Relaxed structures: P-4m2 AlInP2(100) [zincblende (110)] on P-3m1 SrMg2As2(0001)

4 cells of AlInP2(100) on 5 of SrMg2As2(0001), with [010] along [1-100]; the film is strained by −3.3% and −4.7% in the plane and +2.9% along its normal. The learned potential PET-MAD placed the film on the substrate, for up to three pairs of terminations. DFT then relaxed up to 6 Å on each side of the interface, with the rest of the substrate held and the rest of the film rigid, and the same atoms of each slab alone.

The strained slab of P-4m2 AlInP2(100) [zincblende (110)] alone (20 Al, 20 In and 40 P atoms), relaxed in r2SCAN+rVV10:
80
Lattice="0 7.6245 0 -11.0049 -3.8122 0 0 0 32" pbc="T T F"
P -7.669 -0.87 6.488
P -7.669 2.942 6.488
P -2.166 2.942 6.488
P -2.166 6.754 6.487
In -6.253 1.036 7.068
In -0.751 1.035 7.067
In -6.253 4.848 7.068
In -0.751 4.848 7.067
P -9.943 -2.777 8.747
Al -8.606 -0.871 8.664
Al -3.103 -0.871 8.663
P -9.943 1.035 8.747
P -4.441 1.035 8.748
Al -8.606 2.941 8.664
Al -3.103 2.941 8.663
P -4.441 4.847 8.748
P -7.469 -0.871 10.774
In -5.873 1.035 10.817
In -0.37 1.035 10.817
P -7.469 2.941 10.774
P -1.966 2.942 10.774
In -5.873 4.848 10.817
In -0.37 4.848 10.817
P -1.967 6.754 10.774
P -9.931 -2.779 12.853
Al -8.612 -0.872 12.852
Al -3.11 -0.872 12.852
P -9.931 1.033 12.853
P -4.429 1.033 12.853
Al -8.612 2.941 12.852
Al -3.11 2.941 12.852
P -4.429 4.845 12.853
P -7.44 -0.862 14.911
In -5.855 1.041 14.912
In -0.352 1.042 14.912
P -7.44 2.95 14.911
P -1.938 2.95 14.911
In -5.855 4.854 14.912
In -0.352 4.854 14.912
P -1.938 6.762 14.911
P -9.931 -2.779 16.97
Al -8.612 -0.872 16.969
Al -3.11 -0.872 16.969
P -9.931 1.033 16.97
P -4.429 1.033 16.97
Al -8.612 2.941 16.969
Al -3.11 2.941 16.969
P -4.429 4.845 16.97
P -7.44 -0.862 19.028
In -5.855 1.041 19.029
In -0.352 1.042 19.029
P -7.44 2.95 19.028
P -1.938 2.95 19.028
In -5.855 4.854 19.029
In -0.352 4.854 19.029
P -1.938 6.762 19.028
Al -8.638 -0.861 21.048
Al -3.135 -0.861 21.048
Al -8.638 2.951 21.048
Al -3.135 2.951 21.048
P -9.966 -2.768 21.122
P -9.966 1.045 21.122
P -4.464 1.045 21.122
P -4.464 4.857 21.122
P -7.418 -0.864 23.071
P -7.418 2.949 23.071
P -1.916 2.949 23.071
P -1.916 6.761 23.071
In -5.828 1.042 23.279
In -0.326 1.042 23.279
In -5.828 4.854 23.279
In -0.326 4.854 23.279
Al -8.998 -0.86 24.771
Al -3.496 -0.86 24.771
Al -8.998 2.952 24.771
Al -3.496 2.952 24.771
P -10.061 -2.768 25.499
P -10.061 1.044 25.499
P -4.559 1.044 25.499
P -4.559 4.857 25.499

The interface (20 Al, 30 As, 20 In, 30 Mg, 40 P and 15 Sr atoms), relaxed in r2SCAN+rVV10:
155
Lattice="0 7.6245 0 -11.0049 -3.8122 0 0 0 56" pbc="T T F"
Mg -8.808 -2.538 7.491
Mg -6.607 1.274 7.491
Mg -2.205 1.274 7.491
Mg -4.406 5.087 7.491
Mg -0.004 5.087 7.491
As -6.606 -1.269 8.078
As -8.807 2.544 8.078
As -4.405 2.544 8.078
As -0.003 2.544 8.078
As -2.204 6.356 8.078
Sr -11.004 -3.808 10.088
Sr -8.803 0.004 10.088
Sr -4.401 0.004 10.088
Sr -6.602 3.816 10.088
Sr -2.2 3.816 10.088
As -8.804 -2.542 12.007
As -6.603 1.271 12.007
As -2.201 1.271 12.007
As -4.402 5.083 12.007
As 0 5.083 12.007
Mg -6.603 -1.271 12.814
Mg -8.804 2.542 12.814
Mg -4.402 2.542 12.814
Mg 0 2.542 12.814
Mg -2.201 6.354 12.814
Mg -8.804 -2.542 14.712
Mg -6.603 1.271 14.712
Mg -2.201 1.271 14.712
Mg -4.402 5.083 14.712
Mg 0 5.083 14.712
As -6.603 -1.271 15.519
As -8.804 2.542 15.519
As -4.402 2.542 15.519
As 0 2.542 15.519
As -2.201 6.354 15.519
Sr -8.804 0 17.457
Sr -4.402 0 17.457
Sr 0 0 17.457
Sr -6.603 3.812 17.457
Sr -2.201 3.812 17.457
As -8.804 -2.542 19.396
As -6.603 1.271 19.396
As -2.201 1.271 19.396
As -4.402 5.083 19.396
As 0 5.083 19.396
Mg -6.603 -1.271 20.203
Mg -8.804 2.542 20.203
Mg -4.402 2.542 20.203
Mg 0 2.542 20.203
Mg -2.201 6.354 20.203
Mg -8.804 -2.542 22.101
Mg -6.603 1.271 22.101
Mg -2.201 1.271 22.101
Mg -4.402 5.083 22.101
Mg 0 5.083 22.101
As -6.601 -1.272 22.924
As -8.787 2.528 22.904
As -4.411 2.556 22.904
As 0 2.557 22.887
As -2.211 6.332 22.901
Sr -8.833 0.021 24.838
Sr -4.433 0.026 24.823
Sr -10.987 3.758 24.78
Sr -2.191 3.815 24.805
Sr -6.571 3.81 24.923
As -2.161 1.24 26.343
As -8.918 -2.549 26.502
As -6.317 1.326 26.956
As -10.928 1.278 27.171
Mg -6.922 -1.194 27.411
Mg -0.08 2.424 27.439
As -4.595 5.06 27.36
Mg -2.363 6.548 27.545
Mg -3.897 2.531 27.74
Mg -8.648 2.709 27.655
P -1.831 2.977 29.605
Al -6.272 1.138 29.677
Al -0.463 4.92 29.718
P -7.346 -0.881 29.806
P -7.372 3.158 29.766
Al -5.83 4.95 29.758
P -1.766 6.831 29.891
Al -0.72 1.133 30.418
P -4.814 1.144 31.716
P -10.238 1.089 31.796
P -4.714 4.866 31.85
In -8.608 -0.778 31.93
In -3.248 -0.777 31.911
In -8.629 2.995 31.887
In -3.117 2.972 31.852
P -10.179 -2.69 32.089
Al -5.855 1.121 33.892
P -1.734 3.027 33.939
Al -5.888 4.894 33.933
Al -0.383 4.926 33.905
P -1.758 6.813 33.936
P -7.175 -0.793 33.966
Al -0.454 1.101 34.036
P -7.225 2.995 33.956
P -10.229 -2.706 36.01
In -8.644 -0.802 36.011
In -3.142 -0.802 36.011
P -10.229 1.106 36.01
P -4.727 1.106 36.01
In -8.644 3.01 36.011
In -3.142 3.01 36.011
P -4.727 4.918 36.01
P -7.218 -0.811 38.069
Al -5.899 1.097 38.068
Al -0.397 1.097 38.068
P -7.218 3.001 38.069
P -1.715 3.001 38.069
Al -5.899 4.909 38.068
Al -0.397 4.909 38.068
P -1.715 6.814 38.069
P -10.229 -2.706 40.127
In -8.644 -0.802 40.128
In -3.142 -0.802 40.128
P -10.229 1.106 40.127
P -4.727 1.106 40.127
In -8.644 3.01 40.128
In -3.142 3.01 40.128
P -4.727 4.918 40.127
P -7.218 -0.811 42.186
Al -5.899 1.097 42.185
Al -0.397 1.097 42.185
P -7.218 3.001 42.186
P -1.715 3.001 42.186
Al -5.899 4.909 42.185
Al -0.397 4.909 42.185
P -1.715 6.814 42.186
In -8.666 -0.809 44.207
In -3.163 -0.809 44.207
In -8.666 3.004 44.207
In -3.163 3.003 44.207
P -10.258 -2.715 44.261
P -10.258 1.098 44.261
P -4.756 1.098 44.261
P -4.756 4.91 44.261
P -7.239 -0.809 46.279
P -7.239 3.003 46.279
P -1.736 3.003 46.279
P -1.736 6.815 46.279
Al -5.913 1.097 46.363
Al -0.41 1.097 46.363
Al -5.913 4.909 46.363
Al -0.41 4.909 46.363
In -9.065 -0.808 47.934
In -3.563 -0.808 47.934
In -9.065 3.004 47.934
In -3.563 3.004 47.934
P -10.464 -2.715 48.536
P -10.464 1.098 48.536
P -4.961 1.097 48.536
P -4.961 4.91 48.536

The strained slab of P-4m2 AlInP2(100) [zincblende (110)] alone (20 Al, 20 In and 40 P atoms), relaxed in r2SCAN+rVV10:
80
Lattice="0 7.6245 0 -11.0049 -3.8122 0 0 0 32" pbc="T T F"
P -7.361 -0.803 6.476
P -7.361 3.009 6.476
P -1.858 3.009 6.476
P -1.858 6.821 6.476
Al -6.293 1.103 7.214
Al -0.79 1.103 7.214
Al -6.292 4.915 7.214
Al -0.79 4.915 7.214
In -8.615 -0.804 8.703
In -3.113 -0.804 8.703
In -8.615 3.008 8.703
In -3.113 3.008 8.703
P -10.212 -2.71 8.915
P -10.212 1.102 8.915
P -4.709 1.102 8.915
P -4.709 4.914 8.915
P -7.264 -0.805 10.868
Al -5.926 1.101 10.945
Al -0.423 1.101 10.945
P -7.264 3.008 10.868
P -1.762 3.008 10.868
Al -5.926 4.914 10.945
Al -0.423 4.914 10.945
P -1.762 6.82 10.868
P -10.237 -2.71 12.972
In -8.651 -0.806 12.973
In -3.149 -0.806 12.973
P -10.237 1.102 12.972
P -4.734 1.103 12.972
In -8.651 3.006 12.973
In -3.149 3.006 12.973
P -4.734 4.915 12.972
P -7.225 -0.815 15.031
Al -5.907 1.093 15.03
Al -0.404 1.093 15.03
P -7.225 2.998 15.031
P -1.723 2.998 15.031
Al -5.907 4.905 15.03
Al -0.404 4.906 15.03
P -1.723 6.81 15.031
P -10.237 -2.71 17.089
In -8.651 -0.806 17.09
In -3.149 -0.806 17.09
P -10.237 1.102 17.089
P -4.734 1.103 17.089
In -8.651 3.006 17.09
In -3.149 3.006 17.09
P -4.734 4.915 17.089
P -7.225 -0.815 19.148
Al -5.907 1.093 19.147
Al -0.404 1.093 19.147
P -7.225 2.998 19.148
P -1.723 2.998 19.148
Al -5.907 4.905 19.147
Al -0.404 4.906 19.147
P -1.723 6.81 19.148
P -10.266 -2.718 21.223
In -8.673 -0.812 21.168
In -3.171 -0.812 21.168
P -10.266 1.094 21.223
P -4.763 1.094 21.223
In -8.673 3 21.168
In -3.171 3 21.168
P -4.763 4.906 21.223
P -7.246 -0.813 23.241
P -7.246 2.999 23.241
P -1.744 2.999 23.241
P -1.744 6.812 23.241
Al -5.92 1.094 23.325
Al -0.418 1.093 23.325
Al -5.92 4.906 23.325
Al -0.418 4.906 23.325
In -9.073 -0.812 24.896
In -3.571 -0.812 24.896
In -9.073 3 24.896
In -3.571 3 24.896
P -10.471 -2.718 25.498
P -10.471 1.094 25.498
P -4.969 1.094 25.498
P -4.969 4.906 25.498
